Relaxed structures from a DFT study of Mo (Im-3m); in shear on (001) along [100]

They can include metastable forms, forms that only their symmetry keeps from distorting, and reference structures, such as a clean host or a free molecule. Many lattices were held, and may come from another functional.

The crystal (Mo), relaxed in r2SCAN with its shear strain held at 1.4% and its other strains free:
{"group": "Fmmm", "cell": {"a": 3.152, "b": 4.426, "c": 4.488}, "sites": [["Mo", "4a", 0, 0, 0]]}

The crystal (Mo), relaxed in r2SCAN with its shear strain held at 3.5% and its other strains free:
{"group": "C2/m", "cell": {"a": 4.38, "b": 3.153, "c": 3.151, "beta": 133.97}, "sites": [["Mo", "2a", 0, 0, 0]]}

The crystal (Mo), relaxed in r2SCAN with its shear strain held at 7% and its other strains free:
{"group": "C2/m", "cell": {"a": 4.304, "b": 3.158, "c": 3.15, "beta": 132.9}, "sites": [["Mo", "2a", 0, 0, 0]]}

The crystal (Mo), relaxed in r2SCAN with its shear strain held at 10.5% and its other strains free:
{"group": "C2/m", "cell": {"a": 4.231, "b": 3.166, "c": 3.148, "beta": 131.75}, "sites": [["Mo", "2a", 0, 0, 0]]}

The crystal (Mo), relaxed in r2SCAN with its shear strain held at 14% and its other strains free:
{"group": "C2/m", "cell": {"a": 4.159, "b": 3.177, "c": 3.143, "beta": 130.51}, "sites": [["Mo", "2a", 0, 0, 0]]}

The crystal (Mo), relaxed in r2SCAN with its shear strain held at 17.5% and its other strains free:
{"group": "C2/m", "cell": {"a": 4.092, "b": 3.191, "c": 3.134, "beta": 129.13}, "sites": [["Mo", "2a", 0, 0, 0]]}

The crystal (Mo), relaxed in r2SCAN with its shear strain held at 21% and its other strains free:
{"group": "C2/m", "cell": {"a": 4.027, "b": 3.21, "c": 3.116, "beta": 127.55}, "sites": [["Mo", "2a", 0, 0, 0]]}

The crystal (Mo), relaxed in r2SCAN with its shear strain held at 28% and its other strains free:
{"group": "C2/m", "cell": {"a": 3.953, "b": 3.231, "c": 3.003, "beta": 122.44}, "sites": [["Mo", "2a", 0, 0, 0]]}

The crystal (Mo), relaxed in r2SCAN with its shear strain held at 26.25% and its other strains free:
{"group": "C2/m", "cell": {"a": 3.947, "b": 3.244, "c": 3.046, "beta": 124.21}, "sites": [["Mo", "2a", 0, 0, 0]]}

The crystal (Mo), relaxed in r2SCAN with its shear strain held at 24.5% and its other strains free:
{"group": "C2/m", "cell": {"a": 3.966, "b": 3.236, "c": 3.079, "beta": 125.57}, "sites": [["Mo", "2a", 0, 0, 0]]}

The crystal (Mo), relaxed in PBEsol with its shear strain held at 1.4% and its other strains free:
{"group": "Fmmm", "cell": {"a": 3.13, "b": 4.396, "c": 4.458}, "sites": [["Mo", "4a", 0, 0, 0]]}

The crystal (Mo), relaxed in PBEsol with its shear strain held at 3.5% and its other strains free:
{"group": "C2/m", "cell": {"a": 4.351, "b": 3.131, "c": 3.131, "beta": 133.97}, "sites": [["Mo", "2a", 0, 0, 0]]}

The crystal (Mo), relaxed in PBEsol with its shear strain held at 7% and its other strains free:
{"group": "C2/m", "cell": {"a": 4.275, "b": 3.137, "c": 3.129, "beta": 132.9}, "sites": [["Mo", "2a", 0, 0, 0]]}

The crystal (Mo), relaxed in PBEsol with its shear strain held at 10.5% and its other strains free:
{"group": "C2/m", "cell": {"a": 4.204, "b": 3.144, "c": 3.128, "beta": 131.75}, "sites": [["Mo", "2a", 0, 0, 0]]}

The crystal (Mo), relaxed in PBEsol with its shear strain held at 14% and its other strains free:
{"group": "C2/m", "cell": {"a": 4.134, "b": 3.155, "c": 3.123, "beta": 130.5}, "sites": [["Mo", "2a", 0, 0, 0]]}

The crystal (Mo), relaxed in PBEsol with its shear strain held at 17.5% and its other strains free:
{"group": "C2/m", "cell": {"a": 4.067, "b": 3.168, "c": 3.113, "beta": 129.1}, "sites": [["Mo", "2a", 0, 0, 0]]}

The crystal (Mo), relaxed in PBEsol with its shear strain held at 21% and its other strains free:
{"group": "C2/m", "cell": {"a": 4.006, "b": 3.183, "c": 3.094, "beta": 127.47}, "sites": [["Mo", "2a", 0, 0, 0]]}

The crystal (Mo), relaxed in PBEsol with its shear strain held at 28% and its other strains free:
{"group": "C2/m", "cell": {"a": 3.981, "b": 3.167, "c": 2.947, "beta": 121.34}, "sites": [["Mo", "2a", 0, 0, 0]]}

The crystal (Mo), relaxed in PBEsol with its shear strain held at 26.25% and its other strains free:
{"group": "C2/m", "cell": {"a": 3.956, "b": 3.189, "c": 3.011, "beta": 123.59}, "sites": [["Mo", "2a", 0, 0, 0]]}

The crystal (Mo), relaxed in PBEsol with its shear strain held at 24.5% and its other strains free:
{"group": "C2/m", "cell": {"a": 3.961, "b": 3.194, "c": 3.05, "beta": 125.2}, "sites": [["Mo", "2a", 0, 0, 0]]}

The crystal (Mo), relaxed in PBEsol with its shear strain held at 22.75% and its other strains free:
{"group": "C2/m", "cell": {"a": 3.978, "b": 3.192, "c": 3.078, "beta": 126.49}, "sites": [["Mo", "2a", 0, 0, 0]]}

The crystal (Mo), relaxed in RPBE with its shear strain held at 1.4% and its other strains free:
{"group": "Fmmm", "cell": {"a": 3.176, "b": 4.46, "c": 4.523}, "sites": [["Mo", "4a", 0, 0, 0]]}

The crystal (Mo), relaxed in RPBE with its shear strain held at 3.5% and its other strains free:
{"group": "C2/m", "cell": {"a": 4.414, "b": 3.177, "c": 3.176, "beta": 133.97}, "sites": [["Mo", "2a", 0, 0, 0]]}

The crystal (Mo), relaxed in RPBE with its shear strain held at 7% and its other strains free:
{"group": "C2/m", "cell": {"a": 4.338, "b": 3.182, "c": 3.175, "beta": 132.89}, "sites": [["Mo", "2a", 0, 0, 0]]}

The crystal (Mo), relaxed in RPBE with its shear strain held at 10.5% and its other strains free:
{"group": "C2/m", "cell": {"a": 4.264, "b": 3.19, "c": 3.173, "beta": 131.75}, "sites": [["Mo", "2a", 0, 0, 0]]}

The crystal (Mo), relaxed in RPBE with its shear strain held at 14% and its other strains free:
{"group": "C2/m", "cell": {"a": 4.194, "b": 3.201, "c": 3.168, "beta": 130.5}, "sites": [["Mo", "2a", 0, 0, 0]]}

The crystal (Mo), relaxed in RPBE with its shear strain held at 17.5% and its other strains free:
{"group": "C2/m", "cell": {"a": 4.127, "b": 3.215, "c": 3.158, "beta": 129.1}, "sites": [["Mo", "2a", 0, 0, 0]]}

The crystal (Mo), relaxed in RPBE with its shear strain held at 21% and its other strains free:
{"group": "C2/m", "cell": {"a": 4.065, "b": 3.231, "c": 3.14, "beta": 127.47}, "sites": [["Mo", "2a", 0, 0, 0]]}

The crystal (Mo), relaxed in RPBE with its shear strain held at 28% and its other strains free:
{"group": "C2/m", "cell": {"a": 4.026, "b": 3.226, "c": 3.003, "beta": 121.67}, "sites": [["Mo", "2a", 0, 0, 0]]}

The crystal (Mo), relaxed in RPBE with its shear strain held at 26.25% and its other strains free:
{"group": "C2/m", "cell": {"a": 4.012, "b": 3.24, "c": 3.057, "beta": 123.66}, "sites": [["Mo", "2a", 0, 0, 0]]}

The crystal (Mo), relaxed in RPBE with its shear strain held at 24.5% and its other strains free:
{"group": "C2/m", "cell": {"a": 4.015, "b": 3.246, "c": 3.098, "beta": 125.3}, "sites": [["Mo", "2a", 0, 0, 0]]}

The crystal (Mo), relaxed in RPBE with its shear strain held at 22.75% and its other strains free:
{"group": "C2/m", "cell": {"a": 4.039, "b": 3.238, "c": 3.122, "beta": 126.45}, "sites": [["Mo", "2a", 0, 0, 0]]}
